Relaxed structures from a DFT study of one H2 molecule in densified amorphous SiO2

They can include metastable forms, forms that only their symmetry keeps from distorting, and reference structures, such as a clean host or a free molecule. Many lattices were held, and may come from another functional. Learned potentials proposed many of the starting structures, and made any amorphous part.

A cell of the film with one added H2 (2 H, 80 O and 40 Si atoms), relaxed in r2SCAN+rVV10:
122
Lattice="11.7493 -0.0662 -0.1625 -0.0661 11.8733 -0.0341 -0.1629 -0.0379 11.2884" pbc="T T T"
O 7.999 5.248 -0.025
O 3.203 7.312 0.078
Si 1.981 6.281 0.303
O 2.308 9.827 0.281
O 0.603 7.157 0.398
H 3.756 0.264 0.521
Si 9.51 4.965 0.534
Si 3.499 8.798 0.604
O 6.856 7.46 0.7
Si 10.308 10.529 0.705
O 0.09 11.067 0.7
O 10.318 8.905 0.839
O 6.175 1.68 0.923
O 2.018 1.28 1.161
Si 11.124 7.54 1.214
O 6.148 11.021 1.244
O 10.108 6.286 1.25
O 9.338 3.771 1.585
O 2.154 5.344 1.615
O 9.829 11.418 1.98
Si 5.958 0.532 2.09
O 3.59 8.573 2.225
Si 6.873 7.499 2.309
O 11.609 1.624 2.509
O 4.43 4.306 2.512
Si 1.468 1.641 2.616
O 4.477 0.861 2.682
Si 2.834 4.507 2.827
O 0.046 7.936 2.806
O 6.04 8.82 2.769
O 6.253 6.139 2.925
O 8.377 7.733 2.872
Si 10.342 0.746 3.03
O 2.102 3.073 3.033
Si 8.753 3.358 3.029
O 7.14 3.664 3.083
O 9.086 1.773 3.182
Si 5.826 4.621 3.308
Si 4.563 9.024 3.438
O 6.787 0.281 3.475
O 2.009 0.378 3.482
Si 3.578 0.153 3.832
O 3.999 10.489 3.833
O 8.372 10.151 3.99
O 9.604 4.21 4.13
O 2.556 5.368 4.184
Si 8.638 8.576 4.236
Si -0.043 8.23 4.377
O 10.823 0.161 4.477
Si 7.29 11.183 4.609
O 10.168 8.365 4.691
O 5.326 4.435 4.835
O 4.798 8.213 4.848
O 0.923 9.485 4.794
O 0.542 6.946 5.135
O 3.654 0.87 5.288
O 0.395 4.411 5.32
Si 1.45 5.632 5.336
O 7.516 8.055 5.302
Si 10.593 3.976 5.4
O 6.202 10.299 5.46
O 8.072 0.21 5.741
O 10.572 2.419 5.734
Si 6.084 8.697 5.768
Si 11.187 0.945 5.864
O 7.499 4.499 6.158
O 1.038 1.138 6.305
Si 5.887 4.401 6.331
Si 1.562 9.586 6.29
Si 2.589 0.651 6.51
O 2.621 8.397 6.562
O 2.374 10.925 6.639
O 10.027 4.818 6.667
O 2.19 5.839 6.768
O 10.301 0.3 7.076
O 5.306 3.125 7.149
O 5.51 5.737 7.122
Si 8.677 0.51 7.187
Si 8.545 5.086 7.237
O 5.883 8.312 7.33
O 0.285 9.39 7.279
O 8.073 1.992 7.461
O 8.4 6.665 7.575
Si 2.556 7.172 7.621
O 3.315 1.389 7.753
Si 5.436 6.963 8.144
Si 4.187 2.677 8.245
O 3.138 3.924 8.381
O 8.833 9.211 8.42
O 8.049 11.562 8.429
O 3.884 7.086 8.503
O 10.706 7.447 8.513
O 8.183 4.32 8.632
Si 9.127 7.645 8.635
Si 0.198 8.524 8.645
O 1.46 7.543 8.742
Si 8.3 2.721 8.877
O 0.401 3.696 8.965
O 9.838 2.38 9.178
Si 1.942 3.925 9.464
O 6.218 6.651 9.52
Si 8.317 10.351 9.451
O 4.911 2.394 9.672
O 0.17 9.587 9.846
Si 11.008 3.186 9.887
O 1.456 0.084 10.137
O 7.414 2.166 10.095
O 8.656 7.321 10.142
O 5.713 0.001 10.172
O 7.012 9.77 10.23
O 2.332 2.615 10.338
O 1.888 5.265 10.323
Si 5.985 1.564 10.56
O 9.307 10.831 10.644
O 10.402 4.462 10.679
Si 7.302 6.645 10.713
Si 0.958 10.57 10.841
Si 1.373 1.492 10.958
O -0.096 2.159 11.049
Si 5.783 10.488 10.999
H 3.733 0.066 11.1
O 4.604 9.387 11.093
